Relaxed structures: Fm-3m SrO(100) on F-43m InP(100)

5 cells of SrO(100) on 4 of InP(100), with [031] along [01-1]; the film is strained by +2.2% and +2.2% in the plane and −0.9% along its normal. The learned potential PET-MAD placed the film on the substrate, for up to three pairs of terminations. DFT then relaxed up to 6 Å on each side of the interface, with the rest of the substrate held and the rest of the film rigid, and the same atoms of each slab alone.

The interface (32 In, 35 O, 32 P and 35 Sr atoms), relaxed in r2SCAN+rVV10:
134
Lattice="0 8.3241 0 -8.3241 0 0 0 0 53.76" pbc="T T F"
In -0.001 0.005 7.254
In -4.163 4.167 7.254
P -4.161 1.784 7.459
P 0.001 2.387 7.461
P -8.323 5.946 7.459
P -4.161 6.549 7.461
In -6.242 2.08 9.014
In -2.084 2.08 9.015
In -6.247 6.242 9.015
In -2.08 6.242 9.014
P -6.236 4.16 10.502
P -2.088 4.161 10.502
P -6.25 8.323 10.502
P -2.074 8.322 10.502
In -4.162 0 11.966
In 0 0 11.966
In -4.162 4.162 11.966
In 0 4.162 11.966
P -4.162 2.081 13.437
P 0 2.081 13.437
P -4.162 6.243 13.437
P 0 6.243 13.437
In -6.243 2.081 14.909
In -2.081 2.081 14.909
In -6.243 6.243 14.909
In -2.081 6.243 14.909
P -6.243 0 16.38
P -2.081 0 16.38
P -6.243 4.162 16.38
P -2.081 4.162 16.38
In -4.162 0 17.852
In 0 0 17.852
In -4.162 4.162 17.852
In 0 4.162 17.852
P -4.162 2.081 19.323
P 0 2.081 19.323
P -4.162 6.243 19.323
P 0 6.243 19.323
In -6.243 2.081 20.795
In -2.081 2.081 20.795
In -6.243 6.243 20.795
In -2.081 6.243 20.795
P -6.243 0 22.266
P -2.081 0 22.266
P -6.243 4.162 22.266
P -2.081 4.162 22.266
In -4.162 0 23.738
In 0 0 23.738
In -4.162 4.162 23.738
In 0 4.162 23.738
P -0.049 6.238 25.15
P -4.105 6.248 25.15
P -4.127 2.076 25.269
P -0.034 2.085 25.27
In -6.239 6.239 26.474
In -6.242 2.075 26.721
In -2.076 6.243 26.689
In -2.08 2.082 26.867
P -5.816 4.264 28.097
P -6.657 8.21 28.102
P -2.115 4.283 28.367
P -2.036 8.207 28.364
In -8.057 4.89 28.913
In -4.41 7.583 28.911
O -7.941 5.381 31.028
O -4.508 7.082 31.025
Sr -5.292 4.415 31.159
Sr -2.056 6.243 31.164
Sr -7.139 8.044 31.169
Sr -3.637 1.355 31.317
Sr -0.481 2.779 31.315
O -6.213 2.067 31.421
O -1.198 0.447 31.516
O -2.913 3.678 31.515
O -3.736 1.192 33.802
Sr -6.217 2.07 33.813
O -0.375 2.943 33.8
O -5.414 4.619 33.758
Sr -7.864 5.397 33.75
O -2.057 6.232 33.752
Sr -4.573 7.064 33.754
O -7.021 7.842 33.761
Sr -1.232 0.365 33.86
Sr -2.88 3.776 33.857
O -1.223 0.404 36.345
Sr -3.72 1.236 36.345
O -6.218 2.069 36.345
Sr -0.391 2.901 36.345
O -2.888 3.733 36.345
Sr -5.385 4.566 36.345
O -7.882 5.398 36.345
Sr -2.056 6.231 36.345
O -4.553 7.063 36.345
Sr -7.05 7.896 36.345
Sr -1.223 0.404 38.896
O -3.72 1.236 38.896
Sr -6.218 2.069 38.896
O -0.391 2.901 38.896
Sr -2.888 3.733 38.896
O -5.385 4.566 38.896
Sr -7.882 5.398 38.896
O -2.056 6.231 38.896
Sr -4.553 7.063 38.896
O -7.05 7.896 38.896
O -1.223 0.404 41.447
Sr -3.72 1.236 41.447
O -6.218 2.069 41.447
Sr -0.391 2.901 41.447
O -2.888 3.733 41.447
Sr -5.385 4.566 41.447
O -7.882 5.398 41.447
Sr -2.056 6.231 41.447
O -4.553 7.063 41.447
Sr -7.05 7.896 41.447
Sr -1.222 0.405 43.999
O -3.725 1.234 44.003
Sr -6.216 2.07 43.999
O -0.395 2.899 44.003
Sr -2.887 3.735 43.999
O -5.39 4.564 44.003
Sr -7.881 5.4 43.999
O -2.06 6.229 44.003
Sr -4.552 7.065 43.999
O -7.055 7.894 44.003
O -1.225 0.396 46.455
Sr -3.722 1.234 46.513
O -6.22 2.061 46.455
Sr -0.393 2.899 46.513
O -2.89 3.725 46.455
Sr -5.387 4.564 46.513
O -7.884 5.39 46.455
Sr -2.058 6.229 46.513
O -4.555 7.055 46.455
Sr -7.052 7.894 46.513

The strained slab of Fm-3m SrO(100) alone (35 O and 35 Sr atoms), relaxed in r2SCAN+rVV10:
70
Lattice="0 8.3241 0 -8.3241 0 0 0 0 28.8" pbc="T T F"
O -1.217 0.4 6.846
Sr -3.715 1.236 6.794
O -6.212 2.065 6.846
Sr -0.385 2.9 6.794
O -2.882 3.73 6.846
Sr -5.38 4.565 6.794
O -7.877 5.394 6.846
Sr -2.05 6.23 6.794
O -4.547 7.059 6.846
Sr -7.044 7.895 6.794
Sr -1.217 0.403 9.306
O -3.715 1.235 9.281
Sr -6.212 2.068 9.306
O -0.385 2.9 9.281
Sr -2.882 3.733 9.306
O -5.38 4.565 9.281
Sr -7.877 5.398 9.306
O -2.05 6.23 9.281
Sr -4.547 7.062 9.306
O -7.044 7.895 9.281
O -1.216 0.404 11.85
Sr -3.714 1.236 11.85
O -6.211 2.069 11.85
Sr -0.384 2.901 11.85
O -2.881 3.733 11.85
Sr -5.378 4.566 11.85
O -7.876 5.398 11.85
Sr -2.049 6.231 11.85
O -4.546 7.063 11.85
Sr -7.043 7.896 11.85
Sr -1.216 0.404 14.4
O -3.714 1.236 14.4
Sr -6.211 2.069 14.4
O -0.384 2.901 14.4
Sr -2.881 3.733 14.4
O -5.378 4.566 14.4
Sr -7.876 5.398 14.4
O -2.049 6.231 14.4
Sr -4.546 7.063 14.4
O -7.043 7.896 14.4
O -1.216 0.404 16.951
Sr -3.714 1.236 16.951
O -6.211 2.069 16.951
Sr -0.384 2.901 16.951
O -2.881 3.733 16.951
Sr -5.378 4.566 16.951
O -7.876 5.398 16.951
Sr -2.049 6.231 16.951
O -4.546 7.063 16.951
Sr -7.043 7.896 16.951
Sr -1.215 0.405 19.504
O -3.718 1.234 19.507
Sr -6.209 2.07 19.504
O -0.389 2.899 19.507
Sr -2.88 3.735 19.504
O -5.383 4.564 19.507
Sr -7.874 5.4 19.504
O -2.053 6.229 19.507
Sr -4.545 7.064 19.504
O -7.048 7.894 19.507
O -1.218 0.395 21.959
Sr -3.715 1.234 22.017
O -6.213 2.06 21.959
Sr -0.386 2.899 22.017
O -2.883 3.725 21.959
Sr -5.38 4.564 22.017
O -7.878 5.39 21.959
Sr -2.051 6.229 22.017
O -4.548 7.055 21.959
Sr -7.045 7.894 22.017

The interface (32 In, 35 O, 32 P and 35 Sr atoms), relaxed in r2SCAN+rVV10:
134
Lattice="0 8.3241 0 -8.3241 0 0 0 0 56" pbc="T T F"
P -4.158 2.026 7.269
P -8.32 6.188 7.269
In -5.768 2.087 9.092
In -2.56 2.091 9.102
In -1.606 6.25 9.092
In -6.722 6.253 9.102
P -6.248 0.008 10.503
P -2.081 0.005 10.5
P -6.243 4.167 10.5
P -2.086 4.17 10.503
In -0.003 0.025 11.998
In -0.002 4.137 11.994
In -4.165 4.187 11.998
In -4.164 8.3 11.994
P -4.162 2.081 13.463
P 0 2.081 13.463
P -4.162 6.243 13.463
P 0 6.243 13.463
In -6.243 2.081 14.934
In -2.081 2.081 14.934
In -6.243 6.243 14.934
In -2.081 6.243 14.934
P -6.243 0 16.406
P -2.081 0 16.406
P -6.243 4.162 16.406
P -2.081 4.162 16.406
In -4.162 0 17.877
In 0 0 17.877
In -4.162 4.162 17.877
In 0 4.162 17.877
P -4.162 2.081 19.349
P 0 2.081 19.349
P -4.162 6.243 19.349
P 0 6.243 19.349
In -6.243 2.081 20.82
In -2.081 2.081 20.82
In -6.243 6.243 20.82
In -2.081 6.243 20.82
P -6.243 0 22.292
P -2.081 0 22.292
P -6.243 4.162 22.292
P -2.081 4.162 22.292
In -4.162 0 23.763
In 0 0 23.763
In -4.162 4.162 23.763
In 0 4.162 23.763
P -4.162 2.081 25.235
P 0 2.081 25.235
P -4.162 6.243 25.235
P 0 6.243 25.235
In -6.225 2.099 26.688
In -2.107 2.079 26.744
In -6.255 6.224 26.67
In -2.067 6.232 26.753
P -6.248 4.172 28.15
P -6.17 8.312 28.08
P -2.171 4.149 28.286
P -2.137 8.321 28.279
In -8.249 0.398 29.405
In -0.008 3.598 29.451
In -4.288 4.889 29.636
In -4.255 7.68 29.666
P -7.561 1.97 31.142
P -5.133 6.345 31.793
Sr -6.199 3.766 33.438
Sr -4.377 0.711 33.491
Sr -1.179 2.262 33.513
Sr -2.64 5.546 33.486
O -5.288 6.442 33.469
Sr -7.872 7.345 33.456
O -3.601 3.077 33.612
O -0.282 4.792 33.615
O -1.933 8.083 33.636
O -6.833 1.353 33.728
O -4.432 0.562 36.026
O -1.115 2.264 36.047
O -6.105 3.952 36.002
Sr -0.258 4.758 36.046
O -2.814 5.592 36.014
O -7.748 7.241 36.018
Sr -6.947 1.408 36.085
Sr -3.623 3.113 36.053
Sr -5.281 6.423 36.051
Sr -1.958 8.085 36.06
Sr -4.444 0.594 38.593
O -6.941 1.426 38.593
Sr -1.114 2.258 38.593
O -3.611 3.091 38.593
Sr -6.109 3.923 38.593
O -0.282 4.756 38.593
Sr -2.779 5.588 38.593
O -5.276 6.42 38.593
Sr -7.774 7.253 38.593
O -1.947 8.085 38.593
O -4.444 0.594 41.144
Sr -6.941 1.426 41.144
O -1.114 2.258 41.144
Sr -3.611 3.091 41.144
O -6.109 3.923 41.144
Sr -0.282 4.756 41.144
O -2.779 5.588 41.144
Sr -5.276 6.42 41.144
O -7.774 7.253 41.144
Sr -1.947 8.085 41.144
Sr -4.444 0.594 43.695
O -6.941 1.426 43.695
Sr -1.114 2.258 43.695
O -3.611 3.091 43.695
Sr -6.109 3.923 43.695
O -0.282 4.756 43.695
Sr -2.779 5.588 43.695
O -5.276 6.42 43.695
Sr -7.774 7.253 43.695
O -1.947 8.085 43.695
Sr -6.94 1.427 46.248
Sr -3.61 3.092 46.248
Sr -0.281 4.757 46.248
Sr -5.275 6.422 46.248
Sr -1.945 8.087 46.248
O -4.448 0.592 46.251
O -1.119 2.256 46.251
O -6.113 3.921 46.251
O -2.784 5.586 46.251
O -7.778 7.251 46.251
O -6.943 1.418 48.703
O -3.613 3.083 48.703
O -0.284 4.747 48.703
O -5.278 6.412 48.703
O -1.949 8.077 48.703
Sr -4.446 0.592 48.761
Sr -1.116 2.256 48.761
Sr -6.111 3.921 48.761
Sr -2.781 5.586 48.761
Sr -7.775 7.251 48.761
